Relaxed surfaces of Zr3GaC (Cmcm)

Miller indices refer to the conventional cell with roughly a = 3.4 Å, b = 11.6 Å, c = 9.1 Å. A slab's termination, or an adsorbate's site, needn't be the most stable one. Unless it was free, the lattice is the bulk crystal's, which may come from another functional.

A (221) slab (14 C, 14 Ga and 42 Zr atoms), relaxed in r2SCAN with the first 26 atoms held:
70
Lattice="6.0129 0 0 0.975 18.3481 0 0 0 25.9864" pbc="T T F"
Zr 5.592 10.484 10.978
C 5.038 12.733 11.22
Zr 4.484 14.983 11.462
Ga 1.277 1.194 11.617
Zr 5.968 3.903 11.71
Zr 3.133 8.494 11.689
C 5.038 17.174 12.027
Zr 3.133 12.096 12.344
Zr 5.968 7.505 12.365
Ga 1.811 14.805 12.438
Zr 4.617 1.016 12.593
C 4.063 3.266 12.835
Zr 3.509 5.515 13.077
Ga 1.277 10.074 13.232
Zr 5.968 12.783 13.325
Zr 3.133 17.374 13.304
C 4.063 7.706 13.642
Zr 2.158 2.629 13.959
Zr 5.968 16.386 13.98
Ga 0.836 5.338 14.053
Zr 4.617 9.897 14.208
C 4.063 12.146 14.449
Zr 3.509 14.396 14.691
Ga 0.302 0.606 14.846
Zr 4.993 3.316 14.94
Zr 2.158 7.906 14.919
Zr 3.961 3.858 7.706
Ga 2.801 6.529 7.794
Zr 1.932 17.588 7.766
Zr 6.591 11.204 7.902
C 5.933 13.196 8.171
Ga 2.206 1.805 8.343
Zr 5.621 15.439 8.312
Zr 1.002 4.433 8.557
Zr 4.071 9.062 8.566
C 6.149 17.692 8.825
Ga 2.862 15.39 9.074
Zr 0.947 8.157 9.165
Zr 4.076 12.678 9.186
Zr 5.567 1.583 9.37
C 5.027 3.859 9.582
Zr 4.524 6.092 9.951
Ga 2.249 10.67 9.984
Zr 4.145 17.935 10.005
Zr 0.956 13.361 10.175
C 5.05 8.299 10.404
Zr 3.118 3.206 10.73
Ga 1.798 5.937 10.803
Zr 0.971 16.928 10.791
C 4.108 16.601 15.25
Zr 2.074 11.426 15.485
Ga 0.852 14.168 15.611
Zr 3.621 0.44 15.74
Zr 4.975 6.919 15.67
C 3.11 2.665 16.093
Zr 2.559 4.934 16.309
Zr 2.23 16.652 16.521
Ga 6.212 9.487 16.587
Zr 4.85 12.354 16.575
C 2.96 7.158 16.878
Zr 1.133 2.103 17.103
C 3.772 14.35 17.117
Zr 5.244 15.829 17.077
Ga 5.925 4.715 17.338
Zr 3.51 9.373 17.382
C 3.052 11.526 17.49
Ga 5.462 0.024 17.894
Zr 1.139 7.279 17.904
Zr 2.153 13.396 17.913
Zr 4.185 2.671 17.974

A (112) slab (8 C, 8 Ga and 24 Zr atoms), relaxed in r2SCAN with the first 16 atoms held:
40
Lattice="6.0129 0 0 1.95 11.161 0 0 0 25.6184" pbc="T T F"
Zr 4.108 2.588 10.891
Zr 5.459 5.571 11.349
Zr 5.083 8.857 11.392
Zr 1.905 7.673 11.572
Zr 7.542 10.958 11.615
Zr 0.93 2.781 12.073
Ga 2.786 4.988 12.151
C 5.038 1.719 12.809
C 6.013 7.299 12.809
Zr 3.133 0.657 13.546
Ga 3.227 9.611 13.467
Zr 4.484 3.641 14.003
Zr 4.108 6.926 14.046
Zr 6.943 5.742 14.227
Zr 6.567 9.028 14.27
Zr 5.968 0.85 14.727
C 1.972 11.018 7.94
Ga 3.227 2.422 8.259
Zr 5.047 4.504 8.36
Zr 6.07 10.818 8.738
Zr 6.426 7.487 8.837
Zr 0.572 1.704 8.876
Zr 2.924 9.537 9.025
Ga 3.767 6.876 9.431
Zr 1.889 4.704 9.483
C 6.002 3.644 10.145
C 6.998 9.24 10.123
Ga 2.23 0.404 10.798
Ga 1.812 3.033 14.814
C 5.002 5.363 15.442
C 6.04 10.976 15.516
Ga 2.266 7.684 16.145
Zr 4.152 9.929 16.249
Zr 3.583 1.781 16.605
Zr 3.073 4.999 16.555
Zr 5.944 3.86 16.803
Zr 5.577 7.078 16.889
Zr 7.065 10.126 17.329
Ga 0.915 1.295 17.372
C 5.383 9.037 17.698

A (110) slab (8 C, 8 Ga and 24 Zr atoms), relaxed in r2SCAN:
40
Lattice="6.0129 0 0 0 9.026 0 0 0 27.2881" pbc="T T F"
Zr 0.846 4.918 7.677
Zr 0.846 8.621 7.677
Ga 2.075 2.257 8.015
Zr 4.528 6.77 8.607
C 5.109 4.542 8.759
C 5.109 8.997 8.759
Zr 5.47 2.257 8.957
Ga 1.848 6.77 9.441
Zr 3.121 0.401 9.914
Zr 3.121 4.112 9.914
Zr 5.99 4.975 10.839
Zr 5.99 8.564 10.839
Ga 1.281 2.257 11.159
Zr 3.501 6.77 11.789
C 4.061 4.52 12.005
C 4.061 9.02 12.005
Zr 4.62 2.257 12.091
Ga 0.859 6.77 12.915
Zr 2.164 0.417 13.221
Zr 2.164 4.096 13.221
Zr 4.987 4.93 14.067
Zr 4.987 8.609 14.067
Ga 0.279 2.257 14.374
Zr 2.53 6.77 15.197
C 3.09 0.007 15.283
C 3.09 4.507 15.283
Zr 3.65 2.257 15.499
Ga 5.87 6.77 16.129
Zr 1.16 0.462 16.449
Zr 1.16 4.051 16.449
Zr 4.03 4.914 17.374
Zr 4.03 8.625 17.374
Ga 5.303 2.257 17.847
Zr 1.681 6.77 18.331
C 2.041 0.029 18.529
C 2.041 4.484 18.529
Zr 2.623 2.257 18.681
Ga 5.076 6.77 19.273
Zr 0.292 0.405 19.611
Zr 0.292 4.108 19.611

A (112) slab (8 C, 8 Ga and 24 Zr atoms), relaxed in r2SCAN with the first 16 atoms held:
40
Lattice="6.0129 0 0 1.95 11.161 0 0 0 24.9603" pbc="T T F"
Zr 4.484 3.641 10.691
Zr 4.108 6.926 10.734
Zr 6.943 5.742 10.914
Zr 6.567 9.028 10.957
Zr 5.968 0.85 11.415
Ga 1.811 3.057 11.493
C 5.038 5.369 12.151
C 6.013 10.949 12.151
Ga 2.252 7.68 12.809
Zr 4.108 9.887 12.888
Zr 3.509 1.71 13.345
Zr 3.133 4.995 13.388
Zr 5.968 3.811 13.568
Zr 5.592 7.097 13.611
Ga 0.836 1.126 14.148
Zr 6.943 10.08 14.069
Ga 2.209 0.316 7.579
Zr 4.011 2.501 7.728
Zr 5.504 5.581 8.168
Zr 5.102 8.819 8.15
Zr 1.961 7.651 8.409
Zr 7.477 10.92 8.373
Ga 2.775 4.979 8.738
Zr 0.917 2.719 8.803
C 5.009 1.691 9.495
C 6.035 7.297 9.504
Ga 3.231 9.62 10.147
Zr 3.109 0.658 10.275
C 4.039 3.416 14.81
C 5.067 9.018 14.854
Ga 1.278 5.794 15.456
Zr 3.182 7.97 15.578
Zr 2.108 3.114 15.922
Zr 4.513 11.01 16.097
Zr 5.005 1.893 16.219
Zr 4.631 5.153 16.239
Ga 1.865 10.403 16.644
Zr 6.083 8.164 16.671
C 3.098 1.679 17.04
C 4.399 7.073 17.052
